Relaxed structures from a DFT study of the etch step (*Cl)2(*O)(*OH)TiCl2 → the surface without it + TiCl4(g) (TiCl4 leaving; once the site has reacted with 4 HCl) on bare anatase TiO2(101)

They can include metastable forms and reference structures, such as a clean host or a free molecule. Learned potentials proposed many of the starting structures, and made any amorphous part.

A slab (H4O96Ti47), relaxed in r2SCAN+rVV10 with the first 36 atoms held:
147
Lattice="11.3252 0 0 0 10.2475 0 0 0 30" pbc="T T F"
O 3.773 1.525 6
O 7.548 1.525 6
O 11.323 1.525 6
O 1.885 6.649 6
O 5.661 6.649 6
O 9.436 6.649 6
O 1.886 3.627 6.66
O 5.661 3.627 6.66
O 9.436 3.627 6.66
O 3.773 8.751 6.66
O 7.548 8.751 6.66
O 11.323 8.751 6.66
Ti 3.774 3.12 6.878
Ti 7.549 3.12 6.878
Ti 11.324 3.12 6.878
Ti 1.886 8.243 6.878
Ti 5.661 8.243 6.878
Ti 9.436 8.243 6.878
Ti 3.773 0.345 7.408
Ti 7.548 0.345 7.408
Ti 11.323 0.345 7.408
O 3.773 5.083 7.402
O 7.548 5.083 7.402
O 11.323 5.083 7.402
Ti 1.885 5.469 7.408
Ti 5.66 5.469 7.408
Ti 9.435 5.469 7.408
O 1.886 10.207 7.402
O 5.661 10.207 7.402
O 9.436 10.207 7.402
O 3.773 2.171 8.378
O 7.549 2.171 8.378
O 11.324 2.171 8.378
O 1.886 7.295 8.378
O 5.661 7.295 8.378
O 9.436 7.295 8.378
O 5.662 5.04 9.448
O 9.44 5.04 9.45
O 7.549 10.164 9.449
O 1.887 5.038 9.456
O -0.001 10.164 9.46
O 3.771 10.163 9.453
Ti 0.001 1.669 10.32
Ti 3.773 1.675 10.313
Ti 7.551 1.669 10.321
Ti 1.88 6.784 10.322
Ti 5.661 6.793 10.32
Ti 9.436 6.791 10.32
O 1.888 2.068 10.374
O 5.66 2.067 10.371
O 9.439 2.068 10.372
O 3.77 7.194 10.369
O 7.548 7.194 10.366
O 11.322 7.195 10.375
O 0.002 3.565 10.944
O 3.774 3.565 10.939
O 7.55 3.564 10.941
O 1.883 8.688 10.95
O 5.659 8.688 10.944
O 9.438 8.689 10.946
Ti 9.438 3.95 10.994
Ti 1.887 3.951 11.011
Ti 5.663 3.951 10.99
Ti 3.769 9.064 10.987
Ti 7.548 9.072 10.988
Ti 11.323 9.073 11.004
O 3.768 0.609 11.845
O 7.548 0.607 11.842
O 1.878 5.733 11.847
O 5.655 5.733 11.839
O 9.427 5.733 11.84
O 0.004 0.616 11.854
O 1.902 3.527 12.979
O 5.659 3.533 12.952
O 9.454 3.529 12.956
O -0.001 8.665 12.982
O 3.768 8.654 12.965
O 7.554 8.651 12.951
Ti 0.004 0.208 13.809
Ti 3.777 0.206 13.772
Ti 7.55 0.182 13.807
Ti 1.871 5.294 13.825
Ti 5.661 5.308 13.812
Ti 9.422 5.308 13.811
O 1.892 0.588 13.879
O 5.657 0.565 13.866
O 9.441 0.568 13.876
O 3.762 5.698 13.859
O 7.541 5.691 13.852
O 11.314 5.715 13.851
O 3.785 2.069 14.427
O 7.55 2.074 14.389
O 5.656 7.195 14.4
O 9.425 7.197 14.431
O 0.005 2.074 14.464
Ti 1.897 2.467 14.539
Ti 5.669 2.474 14.482
Ti 9.434 2.472 14.493
O 1.882 7.188 14.465
Ti 3.763 7.567 14.478
Ti 7.538 7.597 14.481
Ti 11.314 7.581 14.499
O 5.643 4.225 15.348
O 9.411 4.228 15.341
O 7.515 9.336 15.34
O 1.84 4.238 15.362
O 0.022 9.378 15.376
O 3.734 9.352 15.356
O 5.724 1.976 16.413
O 9.386 1.977 16.422
O 3.87 7.063 16.426
O 7.518 7.063 16.428
O 11.277 7.079 16.42
O 1.997 2.057 16.491
H 2.529 1.389 16.977
O 11.298 4.228 17.324
Ti 0.062 9.128 17.336
Ti 3.69 9.088 17.277
O 9.375 9.294 17.324
Ti 5.67 3.749 17.415
Ti 1.862 3.771 17.438
Ti 9.407 3.761 17.408
O 3.754 4.206 17.415
O 7.53 4.163 17.404
Ti 7.542 8.88 17.397
O 1.859 8.961 17.435
O 5.668 9.25 17.422
Ti 11.314 6.083 17.84
O 3.805 0.533 17.921
Ti 5.651 0.961 17.887
Ti 9.389 0.973 17.915
Ti 3.799 6.084 17.861
Ti 7.545 6.12 17.929
O 1.867 5.71 18.138
O 7.527 0.461 18.207
O 11.186 0.476 18.179
O 5.651 5.629 18.178
O 9.427 5.621 18.168
O 5.634 2.585 18.791
O 9.426 2.619 18.797
O 7.614 7.695 18.827
O 3.741 7.746 18.912
O 11.136 7.756 18.905
H 1.191 2.015 18.998
O 1.701 2.842 18.954
H 10.277 7.871 19.334
H 2.97 7.899 19.472

A slab (H4O96Ti47), relaxed in r2SCAN+rVV10 with the first 36 atoms held:
147
Lattice="11.3252 0 0 0 10.2475 0 0 0 30" pbc="T T F"
O 3.773 1.525 6
O 7.548 1.525 6
O 11.323 1.525 6
O 1.885 6.649 6
O 5.661 6.649 6
O 9.436 6.649 6
O 1.886 3.627 6.66
O 5.661 3.627 6.66
O 9.436 3.627 6.66
O 3.773 8.751 6.66
O 7.548 8.751 6.66
O 11.323 8.751 6.66
Ti 3.774 3.12 6.878
Ti 7.549 3.12 6.878
Ti 11.324 3.12 6.878
Ti 1.886 8.243 6.878
Ti 5.661 8.243 6.878
Ti 9.436 8.243 6.878
Ti 3.773 0.345 7.408
Ti 7.548 0.345 7.408
Ti 11.323 0.345 7.408
O 3.773 5.083 7.402
O 7.548 5.083 7.402
O 11.323 5.083 7.402
Ti 1.885 5.469 7.408
Ti 5.66 5.469 7.408
Ti 9.435 5.469 7.408
O 1.886 10.207 7.402
O 5.661 10.207 7.402
O 9.436 10.207 7.402
O 3.773 2.171 8.378
O 7.549 2.171 8.378
O 11.324 2.171 8.378
O 1.886 7.295 8.378
O 5.661 7.295 8.378
O 9.436 7.295 8.378
O 9.437 5.039 9.448
O 7.548 10.165 9.448
O 1.887 5.037 9.459
O 5.659 5.039 9.452
O 0.001 10.166 9.453
O 3.772 10.164 9.458
Ti 0.002 1.677 10.314
Ti 3.771 1.672 10.318
Ti 7.546 1.67 10.321
Ti 1.889 6.769 10.314
Ti 5.659 6.79 10.322
Ti 9.436 6.794 10.32
O 1.887 2.067 10.38
O 5.659 2.068 10.373
O 9.436 2.066 10.371
O 3.774 7.194 10.372
O 7.549 7.192 10.365
O 11.324 7.195 10.367
O 3.773 3.564 10.948
O 7.548 3.564 10.939
O 11.323 3.564 10.941
O 1.888 8.691 10.948
O 5.66 8.686 10.943
O 9.437 8.688 10.941
Ti 1.887 3.946 11.045
Ti 9.435 3.949 10.987
Ti 5.659 3.951 10.997
Ti 0.006 9.065 10.984
Ti 3.769 9.067 10.995
Ti 7.547 9.07 10.982
O 0.003 0.613 11.847
O 7.542 0.604 11.844
O 1.886 5.745 11.843
O 5.664 5.732 11.844
O 9.434 5.731 11.841
O 3.772 0.611 11.853
O 7.547 8.644 12.948
O 1.884 3.545 12.985
O 5.659 3.528 12.963
O 9.438 3.525 12.953
O 3.782 8.66 12.978
O 11.322 8.661 12.961
Ti 0.005 0.218 13.773
Ti 3.766 0.206 13.789
Ti 7.544 0.18 13.804
Ti 1.893 5.267 13.818
Ti 5.663 5.303 13.818
Ti 9.43 5.305 13.805
O 1.883 0.58 13.878
O 5.656 0.552 13.891
O 9.438 0.568 13.859
O 3.779 5.705 13.852
O 7.549 5.685 13.854
O 11.323 5.703 13.851
O 3.777 2.073 14.424
O 7.541 2.066 14.398
O 11.314 2.071 14.446
O 1.892 7.203 14.433
O 5.667 7.19 14.428
O 9.438 7.184 14.429
Ti 5.657 2.467 14.497
Ti 9.426 2.462 14.476
Ti 0.01 7.562 14.453
Ti 3.766 7.569 14.488
Ti 7.548 7.59 14.469
Ti 1.887 2.444 14.629
O 9.425 4.215 15.344
O 7.579 9.326 15.341
O 5.648 4.217 15.359
O 1.888 4.289 15.379
O 0.014 9.362 15.36
O 3.736 9.358 15.382
O 1.905 2.05 16.45
O 5.676 1.96 16.434
O 9.348 1.956 16.419
O 3.83 7.048 16.43
O 0.015 7.097 16.412
O 7.556 7.056 16.423
Ti 0.107 8.993 17.242
O 11.322 4.195 17.313
Ti 3.74 9.095 17.31
O 5.72 9.245 17.342
Ti 1.881 3.577 17.361
Ti 5.665 3.736 17.421
Ti 9.424 3.775 17.379
O 7.544 4.147 17.406
O 3.746 4.154 17.442
Ti 7.577 8.861 17.378
O 9.433 9.326 17.402
O 1.856 9.013 17.454
Ti 0.056 6.033 17.824
Ti 5.663 0.955 17.927
Ti 9.334 0.998 17.921
Ti 3.763 6.049 17.854
Ti 7.549 6.098 17.916
O 3.898 0.428 18.146
O 5.649 5.618 18.147
O 9.448 5.6 18.142
O 7.539 0.458 18.236
O 11.227 0.473 18.219
O 1.87 5.722 18.187
H 0.619 1.103 18.436
O 5.682 2.589 18.811
O 9.486 2.613 18.794
O 7.628 7.68 18.813
O 3.791 7.734 18.897
O 11.135 7.699 18.879
O 1.596 2.759 18.993
H 10.232 7.819 19.206
H 3.091 7.921 19.532
H 1.115 3.125 19.741

A slab (H4O96Ti47), relaxed in r2SCAN+rVV10 with the first 36 atoms held:
147
Lattice="11.3252 0 0 0 10.2475 0 0 0 30" pbc="T T F"
O 3.773 1.525 6
O 7.548 1.525 6
O 11.323 1.525 6
O 1.885 6.649 6
O 5.661 6.649 6
O 9.436 6.649 6
O 1.886 3.627 6.66
O 5.661 3.627 6.66
O 9.436 3.627 6.66
O 3.773 8.751 6.66
O 7.548 8.751 6.66
O 11.323 8.751 6.66
Ti 3.774 3.12 6.878
Ti 7.549 3.12 6.878
Ti 11.324 3.12 6.878
Ti 1.886 8.243 6.878
Ti 5.661 8.243 6.878
Ti 9.436 8.243 6.878
Ti 3.773 0.345 7.408
Ti 7.548 0.345 7.408
Ti 11.323 0.345 7.408
O 3.773 5.083 7.402
O 7.548 5.083 7.402
O 11.323 5.083 7.402
Ti 1.885 5.469 7.408
Ti 5.66 5.469 7.408
Ti 9.435 5.469 7.408
O 1.886 10.207 7.402
O 5.661 10.207 7.402
O 9.436 10.207 7.402
O 3.773 2.171 8.378
O 7.549 2.171 8.378
O 11.324 2.171 8.378
O 1.886 7.295 8.378
O 5.661 7.295 8.378
O 9.436 7.295 8.378
O 7.548 10.164 9.449
O 1.885 5.039 9.457
O 5.659 5.039 9.451
O 9.436 5.039 9.451
O 0.001 10.165 9.453
O 3.773 10.163 9.458
Ti 0 1.677 10.313
Ti 3.768 1.672 10.318
Ti 7.545 1.669 10.322
Ti 1.891 6.766 10.312
Ti 5.66 6.791 10.321
Ti 9.437 6.792 10.322
O 1.884 2.065 10.382
O 5.659 2.065 10.374
O 9.435 2.065 10.374
O -0.001 7.194 10.367
O 3.776 7.195 10.371
O 7.549 7.192 10.365
O 3.773 3.563 10.942
O 7.547 3.563 10.938
O 11.321 3.563 10.942
O 1.888 8.691 10.95
O 5.662 8.686 10.946
O 9.438 8.686 10.942
Ti 5.658 3.95 10.993
Ti 9.434 3.95 10.991
Ti 0.008 9.061 10.981
Ti 3.769 9.067 10.995
Ti 7.548 9.069 10.982
Ti 1.885 3.945 11.05
O 7.542 0.603 11.846
O 11.322 0.609 11.848
O 1.891 5.749 11.841
O 5.667 5.731 11.844
O 9.436 5.731 11.845
O 3.771 0.61 11.852
O 1.881 3.55 12.974
O 5.658 3.526 12.958
O 9.429 3.526 12.96
O 7.553 8.641 12.95
O 3.783 8.66 12.981
O 11.322 8.654 12.964
Ti 3.759 0.207 13.789
Ti 7.54 0.179 13.804
Ti 11.324 0.214 13.766
Ti 1.898 5.264 13.818
Ti 5.668 5.305 13.813
Ti 9.434 5.303 13.813
O 0 5.705 13.845
O 5.655 0.549 13.889
O 1.878 0.57 13.877
O 9.435 0.561 13.867
O 3.783 5.709 13.857
O 7.554 5.681 13.86
O 3.776 2.072 14.416
O 7.541 2.063 14.402
O 11.308 2.068 14.428
O 1.894 7.204 14.442
O 5.671 7.189 14.428
O 9.44 7.179 14.443
Ti 5.654 2.465 14.488
Ti 9.428 2.459 14.481
Ti 0.014 7.557 14.454
Ti 3.768 7.571 14.49
Ti 7.551 7.589 14.47
Ti 1.881 2.437 14.633
O 7.571 9.323 15.346
O 5.66 4.212 15.351
O 9.454 4.212 15.359
O 1.89 4.292 15.369
O 0.003 9.352 15.367
O 3.726 9.366 15.388
O 5.667 1.955 16.429
O 9.355 1.95 16.424
O 1.877 2.051 16.423
O 0.019 7.077 16.425
O 3.837 7.074 16.438
O 7.545 7.054 16.426
Ti 0.079 8.977 17.237
Ti 3.71 9.099 17.313
Ti 1.883 3.589 17.378
Ti 5.657 3.74 17.403
Ti 9.411 3.761 17.393
O 0.016 4.142 17.413
O 7.541 4.142 17.401
O 3.76 4.18 17.383
Ti 7.552 8.857 17.377
O 5.695 9.254 17.351
O 9.419 9.309 17.414
O 1.839 9.032 17.46
Ti 0.061 6.02 17.846
Ti 3.773 6.054 17.849
Ti 5.652 0.96 17.926
Ti 9.317 0.991 17.926
Ti 7.549 6.097 17.918
O 9.448 5.596 18.131
O 3.874 0.442 18.181
O 7.519 0.455 18.23
O 11.203 0.461 18.228
O 5.652 5.616 18.151
O 1.882 5.71 18.172
H 0.596 1.09 18.426
O 5.647 2.594 18.804
O 9.432 2.597 18.802
O 7.608 7.678 18.814
O 3.775 7.738 18.896
O 11.144 7.678 18.891
H 2.619 1.958 18.988
O 1.946 2.661 18.957
H 10.252 7.796 19.25
H 3.094 7.915 19.554
